Relaxed structures: amorphous Ge22Si14Te64

A learned potential made each cell by melting and quenching, and DFT then relaxed it at 0 K.

A cell of the glass, with its volume free (Ge22Si14Te64), relaxed in r2SCAN+rVV10:
100
Lattice="15.0941 0 0 0 15.0941 0 0 0 15.0941" pbc="T T T"
Te 5.265 2.553 0.081
Te 1.245 8.463 0.328
Ge 12.264 1.613 0.512
Ge 1.103 13.235 0.526
Te 6.714 13.851 0.479
Ge 13.883 9.941 0.614
Te 3.134 1.138 1.254
Te 10.68 11.398 1.677
Te 11.751 7.371 1.878
Si 7.942 8.278 1.928
Te 11.98 3.593 2.177
Te 1.077 4.508 2.203
Te 12.112 14.686 2.218
Ge 5.068 14.818 2.284
Si 3.013 11.279 2.41
Si 10.068 9.089 2.511
Te 0.524 11.576 2.726
Te 8.704 2.183 2.822
Te 6.444 10.115 2.872
Te 8.17 6.055 3.108
Ge 14.273 3.14 3.348
Te 3.907 9.072 3.313
Ge 6.261 1.54 3.546
Te 5.233 3.995 3.539
Si 10.088 0.244 3.68
Te 0.05 0.66 3.657
Te 4.153 13.018 3.934
Te 8.578 13.319 4.03
Ge 2.714 3.756 4.125
Te 14.915 8.083 4.057
Te 9.587 9.373 5.074
Te 1.987 1.614 5.411
Si 8.413 7.008 5.419
Te 13.701 4.173 5.647
Si 0.15 6.132 5.663
Te 2.644 5.783 5.787
Te 10.627 0.838 6.101
Te 6.052 0.955 6.054
Te 6.118 7.658 6.166
Si 14.138 9.116 6.211
Ge 8.279 14.736 6.234
Te 11.533 12.31 6.405
Ge 11.827 9.736 6.579
Te 9.698 5.38 6.793
Te 0.426 11.137 6.847
Te 5.981 11.881 7.395
Te 14.411 14.938 7.419
Si 13.646 12.574 7.744
Te 14.407 7.183 7.819
Te 3.024 8.349 8.4
Te 7.788 13.694 8.595
Te 4.089 4.126 8.672
Ge 5.887 6.934 8.686
Te 7.396 2.974 8.914
Ge 8.075 5.518 8.882
Te 11.367 8.782 8.977
Te 4.044 0.406 9.216
Te 12.85 3.246 9.306
Te 1.302 4.28 9.303
Ge 13.14 0.731 9.508
Te 9.607 10.853 9.509
Si 5.772 10.746 9.625
Te 10.641 14.973 9.749
Si 3.653 10.021 10.142
Te 7.164 8.724 10.182
Te 13.507 11.931 10.215
Te 2.174 12.069 10.394
Si 11.119 12.621 10.613
Ge 4.085 2.492 10.797
Ge 2.494 6.901 10.811
Si 4.042 13.69 10.963
Te 9.604 5.859 11.069
Ge 6.524 2.917 11.358
Te 0.074 8.072 11.47
Te 6.165 12.39 11.502
Ge 1.864 3.294 11.699
Te 14.306 14.993 11.661
Te 7.478 0.636 12.147
Te 13.042 4.191 12.146
Te 4.041 8.776 12.3
Ge 14.793 2.282 12.525
Ge 7.856 4.706 12.576
Te 10.64 13.123 13.041
Te 3.361 14.903 13.073
Ge 1.686 10.206 13.343
Te 2.645 5.162 13.393
Te 12.097 9.028 13.372
Ge 0.5 6.718 13.633
Te 7.942 10.086 13.734
Si 5.724 0.387 13.948
Te 10.258 1.435 13.911
Te 14.484 11.943 13.935
Te 6.466 6.34 14.088
Ge 10.375 10.787 14.201
Ge 10.761 6.868 14.475
Te 8.783 3.648 14.747
Te 13.777 5.323 14.769
Si 8.401 7.835 14.774
Te 14.844 1.478 15.01
Te 3.453 11.739 15.065

A cell of the glass, with its volume free (Ge22Si14Te64), relaxed in r2SCAN+rVV10:
100
Lattice="15.0497 0 0 0 15.0497 0 0 0 15.0497" pbc="T T T"
Ge 7.17 7.083 0.172
Te 8.844 14.499 0.153
Te 1.341 2.669 0.349
Te 1.266 10.921 0.443
Si 14.338 4.104 0.568
Te 12.049 11.955 0.666
Te 12.372 2.549 0.79
Si 6.495 14.181 0.967
Te 5.238 1.319 1.133
Te 0.838 7.767 1.343
Ge 3.353 7.037 1.568
Te 4.797 9.164 1.672
Te 10.425 4.396 1.825
Te 14.774 14.59 2.191
Te 7.398 2.272 2.539
Ge 9.639 8.167 2.478
Te 14.867 5.498 2.634
Si 13.052 12.848 2.801
Te 8.168 10.232 3.037
Te 3.863 4.977 3.108
Te 8.176 6.115 3.084
Te 2.937 12.247 3.192
Te 6.708 13.336 3.379
Te 12.044 8.157 3.489
Te 11.061 14.302 3.657
Ge 6.247 8.479 3.848
Te 13.433 2.96 4.154
Si 11.222 4.275 4.23
Ge 6.512 0.678 4.468
Te 13.908 11.148 4.467
Te 3.905 1.223 4.601
Te 0.32 0.034 4.865
Ge 1.041 12.486 4.864
Si 11.534 6.426 5.237
Te 1.844 7.84 5.306
Ge 4.475 12.862 5.326
Si 3.348 5.765 5.431
Ge 12.732 0.723 5.735
Te 5.638 10.357 5.872
Te 9.92 10.752 5.985
Ge 10.101 13.368 5.966
Te 10.388 2.992 6.293
Te 8.031 0.082 6.578
Te 1.827 4.017 6.591
Te 9.422 6.997 6.572
Ge 12.965 3.625 6.742
Te 5.418 6.201 6.749
Ge 3.281 9.553 6.656
Si 3.472 2.105 6.923
Te 13.406 6.194 6.917
Te 2.17 11.901 7.159
Te 11.761 14.136 7.845
Te 5.678 2.613 8.043
Te 14.13 1.872 8.149
Te 13.632 9.694 8.117
Si 11.138 10.334 8.187
Te 2.446 0.41 8.528
Te 6.306 13.249 8.612
Ge 3.429 6.198 8.704
Si 9.932 8.373 8.696
Te 7.435 8.627 9.033
Te 3.563 8.98 9.228
Ge 4.99 0.386 9.297
Ge 11.108 4.783 9.601
Te 8.447 4.084 9.699
Te 10.778 12.259 9.748
Te 0.371 6.403 10.114
Te 0.195 12.617 10.379
Si 14.564 10.22 10.451
Si 1.332 8.691 10.583
Te 4.966 5.407 10.81
Te 10.791 7.274 10.795
Te 4.95 11.977 10.788
Te 9.375 0.217 10.925
Ge 7.573 10.549 11.019
Te 1.529 2.803 11.309
Ge 7.943 6.668 11.296
Si 9.195 2.645 11.666
Te 5.246 0.837 11.887
Te 11.521 3.498 11.954
Ge 1.165 5.173 12.306
Te 13.217 9.578 12.505
Si 5.996 13.553 12.499
Ge 3.343 6.366 12.596
Te 2.511 8.865 12.808
Te 9.886 11.492 12.782
Ge 8.408 13.684 12.756
Te 13.456 0.501 12.92
Te 6.627 8.871 12.95
Ge 14.802 13.323 12.867
Si 0.758 1.401 13.28
Te 7.628 3.007 13.608
Te 14.037 5.618 13.628
Te 2.052 14.301 13.597
Te 8.897 5.487 13.857
Ge 14.18 11.348 14.231
Te 4.63 5.586 14.729
Ge 8.234 10.352 14.702
Te 5.204 12.497 14.667
Te 10.111 8.347 14.947

A cell of the glass, with its volume free (Ge22Si14Te64), relaxed in r2SCAN+rVV10:
100
Lattice="15.0227 0 0 0 15.0227 0 0 0 15.0227" pbc="T T T"
Te 0.21 12.746 0.003
Si 3.576 4.966 0.106
Te 5.242 9.21 0.64
Te 13.286 9.417 0.699
Te 2.222 1.532 0.886
Te 1.286 5.211 1.083
Te 13.176 2.842 1.288
Ge 6.643 2.949 1.347
Te 9.265 3.215 1.447
Te 9.174 8.951 1.384
Te 4.066 12.991 1.429
Si 9.515 11.43 1.47
Te 5.542 5.306 1.659
Ge 11.911 14.711 2.028
Te 1.806 8.94 2.058
Ge 8.039 14.676 2.399
Te 9.766 5.57 2.706
Te 7.452 12.144 2.748
Te 11.562 11.993 2.848
Te 5.996 1.126 3.137
Te 13.164 6.711 3.089
Ge 2.001 12.209 3.295
Ge 14.135 2.168 3.606
Te 14.07 14.618 3.712
Ge 0.045 8.32 3.84
Te 10.002 0.305 3.992
Te 1.556 2.923 4.322
Te 6.449 7.73 4.458
Te 3.886 10.707 4.525
Te 14.201 10.647 4.826
Ge 9.697 12.535 4.884
Te 10.204 9.391 5.04
Ge 13.494 5.402 5.323
Te 2.354 14.239 5.265
Te 12.396 3.061 5.358
Te 9.567 5.297 5.474
Te 1.827 7.277 5.622
Si 0.789 4.865 5.655
Te 5.497 5.419 5.686
Si 8.616 7.629 5.775
Ge 4.124 12.657 6.242
Te 6.494 13.826 6.306
Te 11.631 13.148 6.921
Ge 12.272 10.275 7.089
Te 8.719 1.793 7.335
Te 13.036 7.072 7.344
Te 0.295 10.32 7.315
Te 4.524 9.016 7.557
Te 7.575 11.669 7.731
Si 5.749 6.807 7.769
Ge 0.892 13.021 7.824
Te 4.722 2.583 7.969
Ge 0.548 6.882 8.017
Te 1.095 4.329 8.071
Te 8.159 7.467 8.252
Si 9.763 12.576 8.571
Te 3.344 12.183 8.705
Te 12.8 1.636 8.968
Si 6.885 1.998 9.068
Te 1.466 0.664 9.25
Ge 10.277 1.583 9.387
Te 4.648 5.856 9.83
Si 3.829 8.222 9.831
Te 10.812 10.677 9.843
Te 10.795 5.498 10.041
Te 1.295 8.275 10.114
Ge 3.891 1.23 10.213
Te 6.348 14.915 10.414
Te 14.866 12.154 10.497
Te 9.392 14.314 10.499
Te 7.398 3.838 10.753
Si 9.841 3.374 10.919
Ge 12.15 12.955 10.864
Si 0.888 14.314 11.311
Ge 13.297 2.319 11.47
Te 14.574 4.649 11.621
Te 13.074 8.406 11.592
Te 4.758 9.846 11.574
Te 2.736 2.94 11.935
Si 12.456 5.98 11.875
Te 3.181 13.898 12.373
Te 14.303 0.364 12.949
Te 11.08 2.483 12.926
Te 7.715 7.07 12.918
Te 7.982 11.248 12.926
Te 3.531 6.553 13.158
Si 5.463 8.15 13.411
Te 11.932 12.203 13.527
Te 1.566 10.714 13.653
Ge 11.67 8.548 13.815
Ge 9.174 9.069 13.78
Te 6.019 1.843 14.06
Si 3.747 2.804 14.205
Te 11.453 5.931 14.183
Ge 4.274 11.3 14.306
Si 9.601 12.486 14.391
Ge 0.272 3.127 14.621
Ge 0.538 8.313 14.718
Ge 2.397 14.168 14.87
Te 8.934 14.887 14.902

A cell of the glass, with its volume free (Ge22Si14Te64), relaxed in r2SCAN+rVV10:
100
Lattice="15.2068 0 0 0 15.2068 0 0 0 15.2068" pbc="T T T"
Te 5.527 5.208 0.075
Te 4.048 1.598 0.506
Te 8.016 1.654 0.736
Te 0.845 4.02 0.75
Te 12.279 11.473 0.983
Si 9.308 3.78 1.11
Ge 3.413 4.053 1.159
Ge 8.778 9.417 1.247
Te 0.529 10.155 1.224
Si 12.027 0.9 1.27
Te 11.821 3.436 1.293
Te 14.449 0.357 1.486
Te 10.796 7.587 1.73
Ge 10.109 12.744 1.697
Te 5.292 13.301 1.71
Te 3.267 9.405 1.783
Te 6.484 8.163 2.148
Ge 2.605 13.019 2.405
Te 14.941 7.067 2.958
Te 10.499 15.016 2.996
Si 0.798 4.768 3.17
Te 8.32 4.587 3.289
Te 2.455 0.364 3.61
Te 9.482 10.91 3.567
Te 3.3 4.835 3.671
Si 9.943 6.467 3.762
Ge 14.922 0.585 4.194
Ge 6.718 8.864 4.595
Te 13.885 12.681 4.62
Te 14.799 3.27 4.738
Te 6.973 11.483 4.742
Te 6.372 14.954 4.966
Te 11.736 5.306 5.119
Ge 13.56 7.156 5.151
Te 5.851 2.391 5.373
Te 3.61 11.772 5.542
Te 8.926 7.889 5.595
Ge 3.866 14.428 5.569
Te 12.428 9.371 5.705
Te 9.945 2.073 5.814
Te 4.717 7.904 5.979
Ge 14.732 10.667 6.352
Te 10.197 13.416 6.714
Si 12.756 13.445 6.699
Ge 3.161 2.874 6.921
Te 0.148 6.915 7.016
Te 13.743 0.569 7.267
Te 9.099 4.168 7.408
Si 10.007 0.505 7.785
Ge 6.921 2.798 7.755
Te 3.272 0.284 7.858
Si 4.304 11.33 7.962
Si 5.304 9.149 8.093
Ge 0.69 14.01 8.332
Te 0.739 3.255 8.58
Te 7.788 9.335 8.57
Te 13.587 11.989 8.561
Te 4.891 4.072 8.732
Te 5.93 13.088 8.735
Te 12.595 4.39 8.941
Ge 13.672 6.736 8.967
Te 11.733 8.513 9.016
Te 7.891 0.764 9.146
Te 2.123 11.261 9.252
Te 11.924 0.817 9.426
Ge 2.168 5.32 9.786
Te 4.284 7.842 10.016
Ge 7.305 11.351 10.135
Te 8.532 5.874 10.537
Te 9.493 12.633 10.813
Ge 10.997 4.928 10.898
Te 0.221 7.016 10.87
Te 1.189 14.836 10.897
Ge 0.831 2.205 10.968
Ge 3.618 10.149 11.075
Ge 11.652 8.518 11.663
Si 5.693 11.067 11.913
Te 10.537 2.668 12.119
Te 2.458 3.95 12.187
Te 6.186 2.407 12.282
Ge 8.282 3.941 12.33
Te 14.011 2.698 12.481
Te 13.507 10.175 12.482
Te 5.328 13.451 12.633
Te 12.161 6.235 12.839
Te 9.395 9.109 12.872
Ge 15.137 5.141 13.045
Te 13.153 14.022 12.987
Si 9.807 11.6 13.111
Te 2.095 9.625 13.198
Si 12.078 11.854 13.701
Te 6.085 9.408 13.794
Ge 0.413 11.644 14.217
Te 11.045 15.194 14.316
Te 8.671 5.464 14.475
Si 6.034 2.771 14.762
Si 3.961 10.353 14.784
Si 4.246 12.683 14.774
Te 8.326 12.569 14.953
Te 1.983 13.787 14.986

A cell of the glass, with its volume free (Ge22Si14Te64), relaxed in r2SCAN+rVV10:
100
Lattice="14.9611 0 0 0 14.9611 0 0 0 14.9611" pbc="T T T"
Si 14.38 7.79 0.428
Te 1.97 7.709 0.471
Si 11.066 6.207 0.745
Te 4.85 10.915 0.717
Te 9.903 8.453 0.802
Ge 2.095 10.341 0.769
Ge 8.07 14.532 1.07
Te 1.885 3.455 1.298
Te 10.622 0.343 1.363
Te 3.233 14.505 1.724
Te 11.905 11.347 1.77
Ge 14.099 12.753 1.935
Ge 10.205 2.958 2.282
Te 12.869 3.443 2.645
Si 4.834 12.757 2.572
Te 4.827 6.484 2.703
Si 12.099 5.85 2.797
Te 14.13 0.184 2.907
Te 13.839 7.667 2.9
Si 3.583 4.276 2.986
Te 0.975 11.161 3
Te 5.127 2.293 3.231
Te 7.121 13.524 3.33
Te 7.401 5.728 3.44
Te 9.426 9.159 3.67
Si 11.284 10.895 4.17
Ge 1.021 2.253 4.475
Te 3.774 11.679 4.589
Ge 6.894 3.464 4.707
Te 1.964 4.765 4.827
Te 10.58 6.002 4.828
Te 9.196 2.162 5.006
Te 10.507 13.034 5.324
Ge 12.783 14.931 5.302
Te 6.122 10.386 5.373
Te 2.905 0.497 5.594
Te 13.031 9.853 5.706
Ge 12.253 4.157 6.029
Te 14.402 12.981 6.315
Te 3.699 7.078 6.52
Te 14.415 2.026 6.747
Te 13.839 6.262 6.783
Te 9.197 9.937 6.754
Te 5.583 3.396 7.019
Ge 11.473 8.089 6.975
Si 0.899 14.901 7.028
Te 7.904 6.113 7.25
Ge 4.549 9.428 7.324
Te 8.583 0.791 7.451
Te 2.27 10.688 7.529
Ge 11.502 12.176 7.855
Te 5.425 13.791 7.915
Ge 4.061 1.196 8.197
Te 1.766 3.958 8.501
Ge 8.015 8.386 8.46
Si 7.443 2.695 8.643
Te 11.226 3.613 8.598
Si 2.933 6.186 8.783
Si 8.891 4.579 9.016
Te 12.308 14.637 8.98
Si 14.642 5.392 9.057
Ge 3.303 12.531 9.183
Te 9.105 12.401 9.401
Te 1.624 14.673 9.436
Te 6.011 9.693 9.466
Te 11.862 8.594 9.689
Te 5.101 5.832 10.025
Te 1.029 7.417 9.953
Te 14.203 11.118 10.177
Ge 6.689 14.027 10.34
Ge 9.458 7.985 10.394
Te 6.038 1.879 10.563
Ge 12.759 4.766 10.603
Ge 10.412 14.191 10.734
Ge 14.028 13.699 10.949
Te 14.08 2.441 11.222
Te 8.831 5.604 11.319
Te 1.734 11.114 11.475
Te 4.845 12.384 11.721
Te 9.516 1.373 11.986
Te 8.569 9.756 12.128
Si 4.161 6.027 12.351
Te 1.835 5.034 12.474
Te 11.735 13.118 12.753
Te 3.211 0.923 12.921
Te 4.457 8.474 12.96
Ge 11.362 0.624 13.679
Te 13.641 9.567 13.762
Te 13.435 2.19 13.874
Te 7.107 8.184 13.867
Ge 0.692 11.192 13.866
Ge 3.167 3.353 13.987
Te 5.479 4.581 13.958
Si 5.658 12.816 14.034
Te 13.118 5.958 14.205
Te 8.144 12.569 14.312
Te 14.875 13.56 14.533
Si 4.733 14.911 14.689
Te 6.752 1.455 14.803
Te 9.642 4.27 14.938

A cell of the glass, with its volume free (Ge22Si14Te64), relaxed in r2SCAN+rVV10:
100
Lattice="15.1168 0 0 0 15.1168 0 0 0 15.1168" pbc="T T T"
Ge 1.85 4.15 0.062
Te 9.957 13.428 0.092
Ge 7.278 13.36 0.214
Te 1.054 1.642 0.329
Te 10.249 2.731 0.283
Te 6.902 0.823 0.453
Te 13.861 13.346 0.57
Te 3.537 14.109 0.636
Ge 14.444 9.609 0.92
Si 0.227 5.494 1.182
Te 3.995 5.133 1.325
Te 1.219 7.79 1.314
Si 11.912 3.987 1.626
Ge 9.307 0.768 1.868
Ge 4.518 1.169 2.002
Te 6.541 11.621 1.965
Te 8.372 5.651 2.06
Si 4.473 12.939 2.631
Te 13.309 2.42 3.033
Si 13.792 12.728 3.028
Te 11.053 5.84 3.27
Te 11.449 13.696 3.261
Ge 14.97 4.459 3.355
Te 13.915 10.259 3.414
Te 3.047 11.024 3.45
Te 6.53 7.952 3.722
Si 3.598 4.941 3.838
Te 0.354 14.188 4.242
Te 4.925 14.796 4.226
Te 1.9 3.119 4.279
Si 7.813 4.686 4.298
Te 9.063 2.495 4.609
Te 5.544 3.61 4.736
Te 13.778 6.156 4.851
Te 8.17 11.12 4.929
Te 2.675 7.031 4.963
Ge 11.496 3.629 5.228
Si 7.857 6.731 5.551
Te 1.938 12.378 5.568
Si 10.944 13.515 5.731
Ge 4.893 8.176 5.796
Te 8.433 13.726 5.802
Te 10.107 7.777 6.163
Te 12.086 0.52 6.513
Te 11.959 11.481 6.82
Te 0.332 9.3 6.907
Ge 9.579 10.291 6.958
Ge 0.529 6.56 7.23
Te 4.378 10.321 7.24
Te 6.231 6.698 7.47
Te 14.717 3.086 7.658
Te 7.262 1.948 7.865
Te 10.505 4.294 8.117
Te 3.82 14.498 8.325
Si 2.323 9.369 8.382
Te 3.58 3.501 8.718
Te 13.403 7.002 8.849
Te 14.819 13.763 8.808
Te 8.311 11.366 9.039
Ge 12.969 4.408 9.103
Te 11.472 0.328 9.175
Ge 9.543 2.078 9.243
Te 2.553 7.02 9.248
Ge 5.103 1.472 9.313
Ge 1.365 2.361 9.457
Si 1.685 15.049 9.554
Te 9.508 7.637 10.125
Te 2.111 11.026 10.308
Te 7.039 5.052 10.503
Te 5.621 8.701 10.554
Ge 0.225 6.341 10.75
Ge 9.65 10.066 10.845
Te 5.684 12.833 10.994
Te 12.15 10.798 11.115
Si 4.363 10.696 11.39
Ge 14.654 12.994 11.529
Ge 0.602 3.017 11.718
Te 13.271 3.948 11.676
Ge 11.439 6.671 11.679
Te 9.565 2.415 11.814
Te 5.439 1.202 11.883
Si 7.117 3.058 12.026
Te 2.022 14.371 12.063
Te 0.017 8.33 12.508
Si 12.655 8.698 12.502
Te 9.391 13.832 12.507
Te 13.305 0.046 12.594
Te 2.322 4.73 12.675
Ge 7.718 6.047 12.84
Ge 6.547 8.2 12.907
Ge 7.253 12.409 13.023
Si 0.428 1.05 13.063
Te 8.471 10.036 13.376
Te 4.258 10.896 13.931
Te 9.977 6.561 13.966
Te 6.598 4.114 14.232
Te 4.622 8.249 14.639
Te 13.233 5.255 14.996
Te 12.107 9.218 14.973
Te 0.717 11.579 14.985
